Relaxed structures from a DFT study of the L12 Al3Sc(111) / 3.5 N atoms per nm² / L12 Al3Sc(111) junction

They can include metastable forms and reference structures, such as a clean host or a free molecule. Learned potentials proposed many of the starting structures, and made any amorphous part.

One of the parted halves (45 Al, 3 N and 15 Sc atoms), relaxed in r2SCAN with the first 24 atoms held:
63
Lattice="10.0101 0 0 -5.005 8.669 0 0 0 35" pbc="T T F"
Al 1.644 0.02 25.494
Sc 6.649 0.02 25.494
Al 4.146 1.465 25.494
Al 9.151 1.465 25.494
Sc 1.644 2.91 25.494
Al 6.649 2.91 25.494
Al -0.859 4.355 25.494
Al 4.146 4.355 25.494
Al 1.644 5.8 25.494
Sc 6.649 5.8 25.494
Al -0.859 7.245 25.494
Al 4.146 7.245 25.494
Al 4.98 0.02 27.853
Sc 9.985 0.02 27.853
Al 2.478 1.465 27.853
Al 7.483 1.465 27.853
Al -0.025 2.91 27.853
Sc 4.98 2.91 27.853
Al 2.478 4.355 27.853
Al 7.483 4.355 27.853
Sc -0.025 5.8 27.853
Al 4.98 5.8 27.853
Al -2.527 7.245 27.853
Al 2.478 7.245 27.853
N 4.942 0.209 17.408
N -2.641 7.303 17.435
Al 4.098 1.761 17.788
Al -0.899 7.35 17.939
Al 1.61 0.16 18.071
N 5.254 3.243 18.094
Al 9.191 1.397 18.207
Al -0.833 4.299 18.346
Al 3.905 4.481 18.294
Al 1.601 5.749 18.307
Sc 6.577 5.737 18.294
Al 7.012 2.847 18.384
Al 4.028 7.155 18.402
Sc 1.608 8.627 18.383
Sc 1.55 2.896 18.484
Sc 5.011 2.943 20.6
Al 2.527 1.426 20.67
Al 7.491 1.459 20.746
Al -0.084 2.909 20.741
Al -2.499 4.38 20.748
Al 2.473 4.366 20.743
Sc -0.036 5.85 20.728
Al 4.954 5.819 20.738
Sc -0.011 0.023 20.753
Al 4.996 0.042 20.789
Al -2.541 7.239 20.763
Al 2.487 7.214 20.765
Sc 3.306 0.028 23.121
Al 8.309 0.019 23.127
Al 0.815 1.473 23.11
Al 5.816 1.477 23.113
Al 3.322 2.913 23.09
Sc 8.32 2.912 23.123
Al 0.802 4.364 23.116
Al 5.813 4.356 23.11
Al -1.705 5.806 23.121
Sc 3.308 5.795 23.129
Al 5.818 7.235 23.123
Al 0.812 7.263 23.122

One of the parted halves (45 Al, 1 N and 15 Sc atoms), relaxed in r2SCAN with the first 24 atoms held:
61
Lattice="10.0101 0 0 -5.005 8.669 0 0 0 35" pbc="T T F"
Al 1.668 0 6.5
Sc 6.673 0 6.5
Al -0.834 1.445 6.5
Al 4.171 1.445 6.5
Sc 1.668 2.89 6.5
Al 6.673 2.89 6.5
Al -0.834 4.335 6.5
Al 4.171 4.335 6.5
Sc -3.337 5.779 6.5
Al 1.668 5.779 6.5
Al -0.834 7.224 6.5
Al 4.171 7.224 6.5
Sc 3.337 0 8.859
Al 8.342 0 8.859
Al 0.834 1.445 8.859
Al 5.839 1.445 8.859
Sc -1.668 2.89 8.859
Al 3.337 2.89 8.859
Al 0.834 4.335 8.859
Al 5.839 4.335 8.859
Al -1.668 5.779 8.859
Sc 3.337 5.779 8.859
Al -4.171 7.224 8.859
Al 0.834 7.224 8.859
Al 5.01 0 11.235
Al 2.502 1.435 11.236
Al 7.513 1.446 11.225
Al -0.004 2.885 11.225
Sc 5.001 2.885 11.239
Al 2.499 4.329 11.235
Al 7.515 4.319 11.233
Sc 0.006 5.78 11.239
Al 5.003 5.769 11.232
Al -2.493 7.22 11.232
Al 2.511 7.22 11.236
Sc 5.012 8.655 11.238
Al -0.841 1.456 13.546
Sc 6.692 0.012 13.603
Al 4.16 1.454 13.62
Sc 1.648 2.879 13.602
Al 6.652 2.882 13.633
Al -0.819 4.348 13.634
Al 4.181 4.289 13.631
Sc -3.324 5.757 13.571
Al 1.663 5.792 13.619
Al -0.802 7.191 13.631
Al 4.201 7.242 13.647
Al -3.369 8.651 13.644
Sc 3.358 5.751 15.912
Sc -1.662 8.631 15.911
Al 5.724 1.499 15.98
Sc 8.376 2.821 16.023
Al 0.838 4.456 15.982
Al 3.322 2.858 16.104
Al 5.791 4.276 16.087
Al -1.6 5.788 16.089
Al 5.898 7.113 16.126
Al 0.861 7.217 16.102
Al 0.939 1.307 16.235
Al 3.396 8.502 16.243
N 9.252 1.306 16.9

One of the parted halves (45 Al, 2 N and 15 Sc atoms), relaxed in r2SCAN with the first 24 atoms held:
62
Lattice="10.0101 0 0 -5.005 8.669 0 0 0 35" pbc="T T F"
Al 1.644 0.02 25.494
Sc 6.649 0.02 25.494
Al 4.146 1.465 25.494
Al 9.151 1.465 25.494
Sc 1.644 2.91 25.494
Al 6.649 2.91 25.494
Al -0.859 4.355 25.494
Al 4.146 4.355 25.494
Al 1.644 5.8 25.494
Sc 6.649 5.8 25.494
Al -0.859 7.245 25.494
Al 4.146 7.245 25.494
Al 4.98 0.02 27.853
Sc 9.985 0.02 27.853
Al 2.478 1.465 27.853
Al 7.483 1.465 27.853
Al -0.025 2.91 27.853
Sc 4.98 2.91 27.853
Al 2.478 4.355 27.853
Al 7.483 4.355 27.853
Sc -0.025 5.8 27.853
Al 4.98 5.8 27.853
Al -2.527 7.245 27.853
Al 2.478 7.245 27.853
N 4.809 0.057 17.512
Al 4.043 1.649 17.934
Al -1.062 7.241 18.138
Al 9.156 1.371 18.218
N 5.231 3.152 18.177
Al -0.861 4.411 18.231
Al -3.474 8.646 18.2
Al 3.916 4.441 18.3
Al 1.634 5.714 18.331
Al 4.097 7.158 18.291
Al 7.023 2.854 18.417
Sc 6.552 5.695 18.418
Sc 1.566 8.594 18.371
Sc 1.511 2.864 18.456
Sc 5.011 2.925 20.621
Al 2.512 1.433 20.666
Al 7.482 1.44 20.75
Al -0.105 2.911 20.722
Al 2.466 4.34 20.74
Al 4.939 5.803 20.744
Al 2.497 7.204 20.742
Al -2.532 7.259 20.701
Al 4.996 0.031 20.8
Sc 9.985 0.02 20.784
Al -2.507 4.377 20.76
Sc -0.024 5.833 20.756
Sc 3.298 0.02 23.11
Al 8.306 0.017 23.13
Al 0.809 1.475 23.116
Al 5.811 1.469 23.12
Al 3.315 2.904 23.092
Sc 8.317 2.915 23.12
Al 5.806 4.346 23.119
Al 0.804 4.357 23.118
Al -1.704 5.805 23.121
Sc 3.307 5.794 23.125
Al 5.814 7.232 23.122
Al 0.811 7.258 23.128

One of the parted halves (45 Al, 3 N and 15 Sc atoms), relaxed in r2SCAN with the first 24 atoms held:
63
Lattice="10.0101 0 0 -5.005 8.669 0 0 0 35" pbc="T T F"
Al 1.668 0 6.5
Sc 6.673 0 6.5
Al -0.834 1.445 6.5
Al 4.171 1.445 6.5
Sc 1.668 2.89 6.5
Al 6.673 2.89 6.5
Al -0.834 4.335 6.5
Al 4.171 4.335 6.5
Sc -3.337 5.779 6.5
Al 1.668 5.779 6.5
Al -0.834 7.224 6.5
Al 4.171 7.224 6.5
Sc 3.337 0 8.859
Al 8.342 0 8.859
Al 0.834 1.445 8.859
Al 5.839 1.445 8.859
Sc -1.668 2.89 8.859
Al 3.337 2.89 8.859
Al 0.834 4.335 8.859
Al 5.839 4.335 8.859
Al -1.668 5.779 8.859
Sc 3.337 5.779 8.859
Al -4.171 7.224 8.859
Al 0.834 7.224 8.859
Sc -0.004 0.005 11.223
Al 5.003 0.002 11.235
Al 2.516 1.438 11.224
Al 7.505 1.453 11.237
Al -0.008 2.888 11.232
Sc 5.014 2.898 11.244
Al 2.512 4.342 11.224
Sc 0.002 5.775 11.224
Al -2.501 7.226 11.227
Al 2.492 7.234 11.227
Al -2.5 4.333 11.262
Al 5.011 5.787 11.252
Al 1.669 0.04 13.579
Sc 6.664 0.013 13.633
Al 4.187 1.447 13.588
Al 9.178 1.417 13.628
Sc 1.714 2.9 13.564
Al -0.827 4.316 13.634
Al 4.208 4.329 13.636
Al 1.609 5.766 13.593
Al -0.813 7.222 13.596
Al 4.141 7.24 13.59
Al 6.659 2.906 13.716
Sc -3.329 5.846 13.692
Al 0.803 1.405 15.835
Sc 3.233 5.749 15.885
Al 0.792 7.092 15.94
Al 5.837 4.419 16.041
Al -1.424 5.654 16.009
Al 5.566 7.442 15.965
Sc -1.703 8.626 16.048
Sc 8.333 2.698 16.083
Al 0.865 4.248 16.12
N -3.217 6.068 16.143
Al 3.368 2.999 16.236
Al 3.196 8.486 16.42
Al 5.805 1.401 16.457
N 4.081 1.502 16.986
N 7.465 1.299 17.164

One of the parted halves (45 Al and 15 Sc atoms), relaxed in r2SCAN with the first 24 atoms held:
60
Lattice="10.0101 0 0 -5.005 8.669 0 0 0 35" pbc="T T F"
Al 1.644 0.02 25.494
Sc 6.649 0.02 25.494
Al 4.146 1.465 25.494
Al 9.151 1.465 25.494
Sc 1.644 2.91 25.494
Al 6.649 2.91 25.494
Al -0.859 4.355 25.494
Al 4.146 4.355 25.494
Al 1.644 5.8 25.494
Sc 6.649 5.8 25.494
Al -0.859 7.245 25.494
Al 4.146 7.245 25.494
Al 4.98 0.02 27.853
Sc 9.985 0.02 27.853
Al 2.478 1.465 27.853
Al 7.483 1.465 27.853
Al -0.025 2.91 27.853
Sc 4.98 2.91 27.853
Al 2.478 4.355 27.853
Al 7.483 4.355 27.853
Sc -0.025 5.8 27.853
Al 4.98 5.8 27.853
Al -2.527 7.245 27.853
Al 2.478 7.245 27.853
Al 1.674 0.021 18.275
Al 4.131 1.44 18.278
Al 9.135 1.49 18.278
Al 6.677 2.909 18.274
Al -0.874 4.329 18.278
Al 4.13 4.38 18.28
Al 1.674 5.798 18.277
Al 4.131 7.22 18.277
Al -0.876 7.269 18.274
Sc 6.648 0.02 18.433
Sc 1.644 2.912 18.433
Sc 6.647 5.799 18.434
Al 4.955 0.02 20.723
Al 2.491 1.443 20.721
Al 7.497 1.487 20.721
Al -0.05 2.911 20.722
Al 7.496 4.333 20.722
Al 2.492 4.377 20.723
Al 4.955 5.8 20.724
Al 2.492 7.224 20.723
Al -2.513 7.266 20.722
Sc 9.988 0.021 20.781
Sc 4.983 2.909 20.783
Sc -0.022 5.8 20.781
Sc 3.312 0.021 23.11
Al 8.313 0.02 23.122
Al 0.812 1.469 23.122
Al 5.818 1.461 23.123
Al 3.308 2.911 23.123
Sc 8.317 2.91 23.11
Al 0.812 4.351 23.122
Al 5.818 4.358 23.124
Al -1.697 5.8 23.122
Sc 3.312 5.8 23.111
Al 0.812 7.248 23.123
Al 5.817 7.241 23.123
